Relaxed structures: Pnma PtGe(011) on Pnma PtSi(011)

1 cell of PtGe(011) on 1 of PtSi(011), with [100] along [100]; the film is strained by −2.5% and −2.7% in the plane and +3.1% along its normal. The learned potential PET-MAD placed the film on the substrate, for up to three pairs of terminations. DFT then relaxed up to 6 Å on each side of the interface, with the rest of the substrate held and the rest of the film rigid, and the same atoms of each slab alone.

The interface (16 Ge, 32 Pt and 16 Si atoms), relaxed in r2SCAN+rVV10:
64
Lattice="5.6106 0 0 0 6.9418 0 0 0 38.4" pbc="T T F"
Si 4.641 3.049 7.188
Si 3.775 6.523 7.193
Pt 2.801 1.65 8.002
Pt 5.607 5.12 8.005
Pt 5.565 1.035 8.239
Pt 2.845 4.506 8.235
Si 1.015 3.086 8.966
Si 1.785 6.557 8.97
Si 3.838 1.318 10.118
Si 4.578 4.788 10.121
Pt 2.805 3.368 10.988
Pt 5.609 6.839 10.991
Pt 2.782 6.256 11.25
Pt 0.022 2.785 11.252
Si 1.81 1.371 12.125
Si 0.995 4.842 12.125
Si 3.807 3.132 13.182
Si 4.608 6.603 13.184
Pt 5.58 1.726 14.019
Pt 2.835 5.196 14.018
Pt 2.773 1.146 14.344
Pt 0.032 4.617 14.344
Si 1.804 3.212 15.201
Si 1 6.683 15.201
Si 4.61 1.498 16.257
Si 3.806 4.969 16.257
Pt 2.834 0.095 17.033
Pt 5.581 3.566 17.034
Pt 2.736 2.995 17.425
Pt 0.069 6.466 17.425
Si 1.014 1.583 18.342
Si 1.79 5.053 18.342
Ge 4.589 3.397 19.343
Ge 3.826 6.868 19.343
Pt 2.771 1.987 20.192
Pt 0.034 5.459 20.193
Pt 0.014 1.404 20.572
Pt 2.791 4.874 20.571
Ge 1.032 3.459 21.579
Ge 1.773 6.93 21.578
Ge 3.824 1.821 22.534
Ge 4.593 5.293 22.534
Pt 5.605 0.417 23.455
Pt 2.811 3.886 23.45
Pt 0.002 3.305 23.892
Pt 2.805 6.774 23.889
Ge 1.77 1.883 24.823
Ge 1.035 5.357 24.824
Ge 4.572 0.237 25.796
Ge 3.843 3.707 25.791
Pt 0.029 2.286 26.77
Pt 2.772 5.751 26.763
Pt 2.856 1.739 27.103
Pt 5.559 5.215 27.109
Ge 1.09 0.287 28.069
Ge 1.715 3.756 28.069
Ge 4.572 2.069 29.131
Ge 3.841 5.538 29.13
Pt 2.745 0.641 30.028
Pt 0.052 4.11 30.037
Pt 5.597 0.037 30.26
Pt 2.814 3.509 30.26
Ge 0.934 2.114 31.268
Ge 1.873 5.584 31.266

The strained slab of Pnma PtGe(011) alone (16 Ge and 16 Pt atoms), relaxed in r2SCAN+rVV10:
32
Lattice="5.6106 0 0 0 6.9418 0 0 0 25.6" pbc="T T F"
Ge 3.822 0.163 6.822
Ge 4.596 3.633 6.822
Pt 2.825 2.218 7.925
Pt 5.593 5.689 7.926
Pt 5.565 1.579 8.099
Pt 2.854 5.05 8.098
Ge 1.792 0.16 8.947
Ge 1.016 3.631 8.947
Ge 3.909 1.896 10.078
Ge 4.511 5.368 10.079
Pt 0.02 0.44 11.023
Pt 2.786 3.909 11.017
Pt 0.007 3.344 11.377
Pt 2.8 6.813 11.372
Ge 1.771 1.906 12.313
Ge 1.036 5.379 12.314
Ge 4.573 0.26 13.286
Ge 3.844 3.73 13.281
Pt 0.03 2.309 14.26
Pt 2.774 5.774 14.253
Pt 2.857 1.762 14.593
Pt 5.56 5.237 14.599
Ge 1.091 0.309 15.559
Ge 1.716 3.778 15.559
Ge 4.574 2.091 16.622
Ge 3.842 5.56 16.62
Pt 2.746 0.663 17.518
Pt 0.053 4.132 17.527
Pt 5.598 0.059 17.75
Pt 2.815 3.531 17.75
Ge 0.935 2.136 18.759
Ge 1.874 5.606 18.756
